Relaxed crystal structures

La4CoC3 (Pm-3m), relaxed in r2SCAN:
{"group": "Pm-3m", "cell": {"a": 5.484}, "sites": [["La", "3d", 0.5, 0, 0], ["La", "1b", 0.5, 0.5, 0.5], ["Co", "1a", 0, 0, 0], ["C", "3c", 0, 0.5, 0.5]]}

Th4CoC3 (Pm-3m), relaxed in r2SCAN:
{"group": "Pm-3m", "cell": {"a": 5.387}, "sites": [["Th", "3d", 0.5, 0, 0], ["Th", "1b", 0.5, 0.5, 0.5], ["Co", "1a", 0, 0, 0], ["C", "3c", 0, 0.5, 0.5]]}

CrMn4C3 (Cmcm), relaxed in r2SCAN:
{"group": "Cmcm", "cell": {"a": 2.913, "b": 9.474, "c": 11.436}, "sites": [["Mn", "8f", 0, 0.0679, 0.1378], ["Mn", "8f", 0, 0.3431, 0.0639], ["Cr", "4c", 0, 0.809, 0.25], ["C", "4c", 0, 0.4439, 0.25], ["C", "8f", 0, 0.707, 0.1031]]}

CrMn4C3 (Cmcm), relaxed in PBEsol:
{"group": "Cmcm", "cell": {"a": 2.696, "b": 8.826, "c": 11.577}, "sites": [["Mn", "8f", 0, 0.0807, 0.1425], ["Mn", "8f", 0, 0.3697, 0.0509], ["Cr", "4c", 0, 0.8277, 0.25], ["C", "4c", 0, 0.485, 0.25], ["C", "8f", 0, 0.7274, 0.0987]]}

MnFe4C3 (Cmcm), relaxed in r2SCAN:
{"group": "Cmcm", "cell": {"a": 2.821, "b": 9.15, "c": 11.624}, "sites": [["Fe", "8f", 0, 0.0622, 0.1464], ["Fe", "8f", 0, 0.344, 0.0618], ["Mn", "4c", 0, 0.8014, 0.25], ["C", "4c", 0, 0.4417, 0.25], ["C", "8f", 0, 0.7018, 0.1015]]}

YMn4C3 (P4/mmm), relaxed in r2SCAN:
{"group": "P4/mmm", "cell": {"a": 3.417, "c": 7.535}, "sites": [["Y", "1a", 0, 0, 0], ["Mn", "4i", 0, 0.5, 0.3363], ["C", "1b", 0, 0, 0.5], ["C", "2h", 0.5, 0.5, 0.1986]]}

CaMn4C3 (P4/mmm), relaxed in r2SCAN:
{"group": "P4/mmm", "cell": {"a": 3.461, "c": 7.62}, "sites": [["Ca", "1a", 0, 0, 0], ["Mn", "4i", 0, 0.5, 0.3396], ["C", "1b", 0, 0, 0.5], ["C", "2h", 0.5, 0.5, 0.2167]]}

Mn4AlC3 (P63/mmc), relaxed in r2SCAN:
{"group": "P6_3/mmc", "cell": {"a": 2.911, "c": 22.038}, "sites": [["Mn", "4e", 0, 0, 0.1537], ["Mn", "4f", "1/3", "2/3", 0.0542], ["Al", "2c", "1/3", "2/3", 0.25], ["C", "2a", 0, 0, 0], ["C", "4f", "1/3", "2/3", 0.6115]]}

YMn4C3 (Pm), relaxed in r2SCAN:
{"group": "Pm", "cell": {"a": 7.692, "b": 6.414, "c": 7.778, "beta": 90.6}, "sites": [["Y", "1a", 0, 0, 0], ["Y", "1b", 0.0019, 0.5, 0.9924], ["Y", "2c", 0.4969, 0.2517, 0.4968], ["Mn", "1a", 0.1675, 0, 0.3748], ["Mn", "1a", 0.3772, 0, 0.8433], ["Mn", "1a", 0.6279, 0, 0.1654], ["Mn", "1a", 0.8302, 0, 0.6197], ["Mn", "1b", 0.1455, 0.5, 0.3756], ["Mn", "1b", 0.3766, 0.5, 0.8224], ["Mn", "1b", 0.621, 0.5, 0.1624], ["Mn", "1b", 0.8566, 0.5, 0.6067], ["Mn", "2c", 0.1263, 0.2429, 0.6637], ["Mn", "2c", 0.3357, 0.2426, 0.1223], ["Mn", "2c", 0.6682, 0.2437, 0.8709], ["Mn", "2c", 0.8786, 0.2652, 0.3257], ["C", "1a", 0.4087, 0, 0.2788], ["C", "1a", 0.5882, 0, 0.7181], ["C", "1b", 0.2645, 0.5, 0.5861], ["C", "1b", 0.715, 0.5, 0.3972], ["C", "2c", 0.1168, 0.2619, 0.241], ["C", "2c", 0.2454, 0.2404, 0.8818], ["C", "2c", 0.7575, 0.2458, 0.1044], ["C", "2c", 0.8857, 0.2573, 0.7511]]}

LiMn4C3 (P4/mmm), relaxed in r2SCAN:
{"group": "P4/mmm", "cell": {"a": 3.49, "c": 7.25}, "sites": [["Li", "1a", 0, 0, 0], ["Mn", "4i", 0, 0.5, 0.3319], ["C", "1b", 0, 0, 0.5], ["C", "2h", 0.5, 0.5, 0.2203]]}

CaFe4C3 (P4/mmm), relaxed in r2SCAN:
{"group": "P4/mmm", "cell": {"a": 3.458, "c": 7.51}, "sites": [["Ca", "1a", 0, 0, 0], ["Fe", "4i", 0, 0.5, 0.3457], ["C", "1b", 0, 0, 0.5], ["C", "2h", 0.5, 0.5, 0.2216]]}

SrFe4C3 (P4/mmm), relaxed in r2SCAN:
{"group": "P4/mmm", "cell": {"a": 3.479, "c": 7.835}, "sites": [["Sr", "1a", 0, 0, 0], ["Fe", "4i", 0, 0.5, 0.3525], ["C", "1b", 0, 0, 0.5], ["C", "2h", 0.5, 0.5, 0.2312]]}

SrFe4C3 (P4/mmm), relaxed in PBEsol:
{"group": "P4/mmm", "cell": {"a": 3.406, "c": 7.589}, "sites": [["Sr", "1a", 0, 0, 0], ["Fe", "4i", 0, 0.5, 0.3494], ["C", "1b", 0, 0, 0.5], ["C", "2h", 0.5, 0.5, 0.2372]]}

ScMn4C3 (P4/mmm), relaxed in r2SCAN:
{"group": "P4/mmm", "cell": {"a": 3.397, "c": 7.154}, "sites": [["Sc", "1a", 0, 0, 0], ["Mn", "4i", 0, 0.5, 0.326], ["C", "1b", 0, 0, 0.5], ["C", "2h", 0.5, 0.5, 0.1805]]}

CaMn4C3 (P4/mmm), relaxed in PBEsol:
{"group": "P4/mmm", "cell": {"a": 3.449, "c": 7.295}, "sites": [["Ca", "1a", 0, 0, 0], ["Mn", "4i", 0, 0.5, 0.3491], ["C", "1b", 0, 0, 0.5], ["C", "2h", 0.5, 0.5, 0.2288]]}
